Relaxed structures from a DFT study of SiMe3(OMe) adsorbed on Si(100)-(2×1), with one OH and one H on each dimer, and every OH on the same side of the row

They can include metastable forms and reference structures, such as a clean host or a free molecule. Learned potentials proposed many of the starting structures, and made any amorphous part.

A slab (C4H36O5Si57), relaxed in r2SCAN+rVV10 with the first 32 atoms held:
102
Lattice="10.8715 0 0 0 10.8715 0 0 0 32" pbc="T T F"
H 0.806 0.806 5.006
H 6.239 0.804 5
H 1.912 1.912 5.006
H 7.35 1.914 5
H 3.524 3.524 5.006
H 8.957 3.522 5
H 4.63 4.63 5.006
H 10.068 4.632 5
H 0.804 6.239 5
H 6.242 6.242 5.006
H 7.348 7.348 5.006
H 1.914 7.35 5
H 3.522 8.957 5
H 8.959 8.959 5.006
H 4.632 10.068 5
H 10.066 10.066 5.006
Si 0 0 5.928
Si 5.436 0 5.928
Si 2.718 2.718 5.928
Si 8.154 2.718 5.928
Si 0 5.436 5.928
Si 5.436 5.436 5.928
Si 2.718 8.154 5.928
Si 8.154 8.154 5.928
Si 4.077 1.359 7.287
Si 9.513 1.359 7.287
Si 1.359 4.077 7.287
Si 6.795 4.077 7.287
Si 4.077 6.795 7.287
Si 9.513 6.795 7.287
Si 1.359 9.513 7.287
Si 6.795 9.513 7.287
Si 8.132 0.023 8.644
Si 5.459 2.697 8.642
Si 10.848 2.741 8.642
Si 8.169 5.421 8.647
Si 2.695 5.46 8.643
Si 0.021 8.134 8.643
Si 5.413 8.176 8.646
Si 2.744 10.844 8.641
Si 1.361 1.353 9.911
Si 4.081 4.08 9.919
Si 6.787 6.799 9.936
Si 9.512 9.513 9.924
Si 6.794 1.358 10.078
Si 9.51 4.082 10.073
Si 1.361 6.801 10.078
Si 4.077 9.508 10.085
Si 2.732 2.701 11.222
Si 0.018 10.86 11.236
Si 5.432 5.429 11.258
Si 8.159 8.155 11.252
Si 8.157 2.718 11.47
Si 0.001 5.439 11.467
Si 2.725 8.144 11.489
Si 5.443 10.864 11.479
Si 9.591 1.285 12.701
Si 4.013 1.42 12.719
Si 1.433 3.994 12.684
Si 6.733 4.14 12.731
Si 9.45 6.863 12.73
Si 6.873 9.449 12.744
Si 1.296 9.575 12.736
Si 4.14 6.712 12.756
Si 2.215 0.51 13.934
Si 0.501 2.22 13.923
Si 4.935 3.212 13.931
Si 7.653 5.939 13.936
Si 10.361 8.664 13.941
Si 3.191 4.895 13.955
Si 5.944 7.661 13.957
Si 8.663 10.391 13.957
H 2.583 0.168 15.343
H 5.294 2.834 15.335
H 8.026 5.57 15.339
H 10.712 8.297 15.345
O 0.004 2.646 15.459
O 2.608 5.167 15.486
O 5.555 8.158 15.485
O 8.234 10.865 15.491
H 8.771 0.704 15.856
H 0.549 3.323 15.876
H 5.095 7.498 16.035
H 3.223 5.581 16.122
H 2.67 8.654 16.289
H 5.698 4.912 16.893
H 1.552 7.425 16.881
C 2.245 8.209 17.192
O 4.34 6.404 17.258
C 5.44 5.6 17.698
H 1.67 8.986 17.701
H 6.307 6.227 17.918
H 5.286 9.268 17.9
Si 3.581 7.526 18.275
H 5.167 5.022 18.584
C 4.83 8.805 18.779
H 2.245 5.802 19.45
H 5.629 8.384 19.394
H 4.351 9.593 19.365
C 2.907 6.616 19.754
H 3.698 6.196 20.38
H 2.326 7.297 20.381

A slab (C4H36O5Si57), relaxed in r2SCAN+rVV10 with the first 32 atoms held:
102
Lattice="10.8715 0 0 0 10.8715 0 0 0 32" pbc="T T F"
H 0.806 0.806 5.006
H 6.239 0.804 5
H 1.912 1.912 5.006
H 7.35 1.914 5
H 3.524 3.524 5.006
H 8.957 3.522 5
H 4.63 4.63 5.006
H 10.068 4.632 5
H 0.804 6.239 5
H 6.242 6.242 5.006
H 7.348 7.348 5.006
H 1.914 7.35 5
H 3.522 8.957 5
H 8.959 8.959 5.006
H 4.632 10.068 5
H 10.066 10.066 5.006
Si 0 0 5.928
Si 5.436 0 5.928
Si 2.718 2.718 5.928
Si 8.154 2.718 5.928
Si 0 5.436 5.928
Si 5.436 5.436 5.928
Si 2.718 8.154 5.928
Si 8.154 8.154 5.928
Si 4.077 1.359 7.287
Si 9.513 1.359 7.287
Si 1.359 4.077 7.287
Si 6.795 4.077 7.287
Si 4.077 6.795 7.287
Si 9.513 6.795 7.287
Si 1.359 9.513 7.287
Si 6.795 9.513 7.287
Si 8.129 0.021 8.644
Si 5.448 2.692 8.644
Si 10.852 2.743 8.645
Si 8.185 5.418 8.642
Si 2.693 5.457 8.645
Si 0.017 8.123 8.642
Si 5.415 8.179 8.643
Si 2.744 10.86 8.645
Si 1.37 1.375 9.929
Si 4.059 4.064 9.927
Si 6.808 6.805 9.916
Si 9.503 9.5 9.917
Si 6.786 1.356 10.077
Si 9.524 4.086 10.083
Si 1.35 6.786 10.082
Si 4.081 9.521 10.076
Si 5.469 5.404 11.197
Si 0.029 10.838 11.202
Si 2.7 2.735 11.296
Si 8.147 8.16 11.27
Si 5.435 0.001 11.493
Si 8.159 2.715 11.452
Si 0.011 5.428 11.511
Si 2.718 8.154 11.452
Si 9.599 1.262 12.634
Si 4.161 6.699 12.628
Si 4.003 1.426 12.748
Si 6.736 4.132 12.715
Si 9.445 6.866 12.742
Si 1.3 9.573 12.722
Si 1.414 4.014 12.835
Si 6.856 9.455 12.777
Si 2.204 0.497 13.95
Si 4.946 3.221 13.941
Si 7.638 5.935 13.931
Si 5.896 7.614 13.914
Si 10.368 8.671 13.938
Si 8.68 10.408 13.942
Si 0.436 2.162 13.97
Si 3.273 4.973 13.958
H 2.57 0.097 15.343
H 5.339 2.87 15.34
H 7.968 5.57 15.343
H 10.738 8.323 15.345
O 5.241 7.874 15.436
O 8.3 0.058 15.473
O 10.616 2.369 15.454
O 3.013 5.57 15.493
H 10.516 5.502 15.704
H 3.586 6.323 15.695
H 8.86 0.785 15.778
H 5.757 8.407 16.047
H 0.105 3.068 16.055
C 0.072 5.55 16.708
H 0.836 6.329 16.719
H 3.329 2.878 16.99
O 0.644 4.282 17.002
H 2.075 1.708 17.414
H 10.145 5.797 17.414
C 2.668 2.543 17.793
H 3.223 5.755 18.101
Si 1.571 3.933 18.348
H 3.291 2.167 18.608
C 2.533 5.434 18.882
H 1.882 6.274 19.133
H 10.704 2.524 19.404
C 0.424 3.389 19.713
H 3.118 5.2 19.775
H 10.6 4.185 19.992
H 0.98 3.109 20.612

A slab (C4H36O5Si57), relaxed in r2SCAN+rVV10 with the first 32 atoms held:
102
Lattice="10.8715 0 0 0 10.8715 0 0 0 32" pbc="T T F"
H 0.806 0.806 5.006
H 6.239 0.804 5
H 1.912 1.912 5.006
H 7.35 1.914 5
H 3.524 3.524 5.006
H 8.957 3.522 5
H 4.63 4.63 5.006
H 10.068 4.632 5
H 0.804 6.239 5
H 6.242 6.242 5.006
H 7.348 7.348 5.006
H 1.914 7.35 5
H 3.522 8.957 5
H 8.959 8.959 5.006
H 4.632 10.068 5
H 10.066 10.066 5.006
Si 0 0 5.928
Si 5.436 0 5.928
Si 2.718 2.718 5.928
Si 8.154 2.718 5.928
Si 0 5.436 5.928
Si 5.436 5.436 5.928
Si 2.718 8.154 5.928
Si 8.154 8.154 5.928
Si 4.077 1.359 7.287
Si 9.513 1.359 7.287
Si 1.359 4.077 7.287
Si 6.795 4.077 7.287
Si 4.077 6.795 7.287
Si 9.513 6.795 7.287
Si 1.359 9.513 7.287
Si 6.795 9.513 7.287
Si 8.129 0.022 8.644
Si 5.448 2.692 8.644
Si 10.851 2.743 8.646
Si 8.185 5.418 8.642
Si 2.693 5.457 8.645
Si 0.017 8.123 8.642
Si 5.415 8.179 8.643
Si 2.744 10.86 8.644
Si 1.37 1.375 9.929
Si 4.06 4.064 9.927
Si 6.808 6.804 9.916
Si 9.503 9.5 9.917
Si 6.786 1.356 10.078
Si 9.522 4.085 10.083
Si 1.35 6.787 10.082
Si 4.082 9.522 10.077
Si 5.47 5.403 11.199
Si 0.029 10.838 11.202
Si 2.701 2.734 11.294
Si 8.147 8.16 11.27
Si 5.435 0.002 11.495
Si 8.159 2.715 11.454
Si 0.01 5.428 11.509
Si 2.718 8.155 11.452
Si 9.6 1.262 12.635
Si 4.162 6.701 12.627
Si 4.003 1.427 12.749
Si 6.735 4.132 12.719
Si 9.445 6.866 12.741
Si 1.3 9.573 12.722
Si 1.413 4.014 12.831
Si 6.857 9.455 12.778
Si 2.204 0.497 13.95
Si 4.941 3.225 13.944
Si 7.64 5.936 13.932
Si 5.897 7.614 13.915
Si 10.37 8.669 13.939
Si 8.681 10.407 13.944
Si 0.436 2.164 13.97
Si 3.269 4.977 13.954
H 2.569 0.098 15.343
H 5.325 2.875 15.346
H 7.974 5.572 15.345
H 10.741 8.317 15.345
O 5.241 7.876 15.436
O 8.303 0.059 15.475
O 10.614 2.374 15.453
O 2.996 5.576 15.485
H 3.564 6.331 15.693
H 8.862 0.788 15.777
H 10.516 5.485 15.808
H 5.758 8.409 16.048
H 0.126 3.049 16.067
C 0.107 5.511 16.796
H 0.872 6.288 16.797
O 0.689 4.236 17.043
H 3.15 2.495 17.055
H 10.206 5.741 17.536
H 1.776 1.525 17.591
C 2.481 2.301 17.898
H 3.482 5.395 18.017
Si 1.592 3.852 18.395
H 3.084 1.901 18.717
C 2.764 5.233 18.821
H 2.242 6.174 19.009
H 10.582 2.759 19.58
H 3.319 4.983 19.729
C 0.422 3.553 19.817
H 10.722 4.452 20.06
H 0.964 3.259 20.718

A slab (C4H36O5Si57), relaxed in r2SCAN+rVV10 with the first 32 atoms held:
102
Lattice="10.8715 0 0 0 10.8715 0 0 0 32" pbc="T T F"
H 0.806 0.806 5.006
H 6.239 0.804 5
H 1.912 1.912 5.006
H 7.35 1.914 5
H 3.524 3.524 5.006
H 8.957 3.522 5
H 4.63 4.63 5.006
H 10.068 4.632 5
H 0.804 6.239 5
H 6.242 6.242 5.006
H 7.348 7.348 5.006
H 1.914 7.35 5
H 3.522 8.957 5
H 8.959 8.959 5.006
H 4.632 10.068 5
H 10.066 10.066 5.006
Si 0 0 5.928
Si 5.436 0 5.928
Si 2.718 2.718 5.928
Si 8.154 2.718 5.928
Si 0 5.436 5.928
Si 5.436 5.436 5.928
Si 2.718 8.154 5.928
Si 8.154 8.154 5.928
Si 4.077 1.359 7.287
Si 9.513 1.359 7.287
Si 1.359 4.077 7.287
Si 6.795 4.077 7.287
Si 4.077 6.795 7.287
Si 9.513 6.795 7.287
Si 1.359 9.513 7.287
Si 6.795 9.513 7.287
Si 8.129 0.023 8.643
Si 5.454 2.694 8.644
Si 10.851 2.742 8.644
Si 8.181 5.416 8.643
Si 2.694 5.456 8.644
Si 0.018 8.129 8.645
Si 5.414 8.179 8.642
Si 2.74 10.855 8.645
Si 1.361 1.367 9.927
Si 4.068 4.07 9.924
Si 6.801 6.802 9.916
Si 9.503 9.508 9.921
Si 6.794 1.359 10.08
Si 9.521 4.082 10.082
Si 1.353 6.788 10.08
Si 4.079 9.517 10.077
Si 5.457 5.42 11.215
Si 0.009 10.856 11.225
Si 2.715 2.719 11.267
Si 8.154 8.149 11.257
Si 8.162 2.718 11.467
Si 0.007 5.43 11.498
Si 2.72 8.148 11.46
Si 5.441 10.869 11.483
Si 9.588 1.277 12.697
Si 4.016 1.425 12.736
Si 6.738 4.148 12.715
Si 4.16 6.711 12.675
Si 9.444 6.863 12.742
Si 1.29 9.567 12.711
Si 1.429 4.005 12.777
Si 6.862 9.442 12.75
Si 2.217 0.48 13.924
Si 4.952 3.225 13.93
Si 7.643 5.94 13.947
Si 5.91 7.636 13.945
Si 10.37 8.662 13.943
Si 0.489 2.176 13.956
Si 3.249 4.952 13.952
Si 8.661 10.382 13.954
H 2.563 0.07 15.317
H 5.361 2.86 15.317
H 8.002 5.562 15.348
H 10.751 8.302 15.343
O 10.785 2.469 15.493
O 2.848 5.438 15.495
O 5.313 7.965 15.468
O 8.18 10.821 15.483
H 3.345 6.202 15.811
H 8.667 0.679 15.882
H 5.658 8.738 15.928
H 5.128 0.274 16.058
H 0.555 2.819 16.122
H 2.979 2.568 16.265
C 5.003 0.077 17.127
H 4.268 10.149 17.249
C 2.869 2.318 17.323
H 4.834 4.513 17.278
H 2.067 1.581 17.424
H 5.966 10.609 17.518
O 5.698 2.696 17.809
H 6.526 4.56 17.813
H 2.57 3.228 17.852
Si 4.464 1.62 18.02
C 5.556 4.093 17.988
H 5.23 4.341 19.005
C 4.216 1.277 19.837
H 3.41 0.557 19.998
H 5.124 0.869 20.288
H 3.954 2.187 20.383
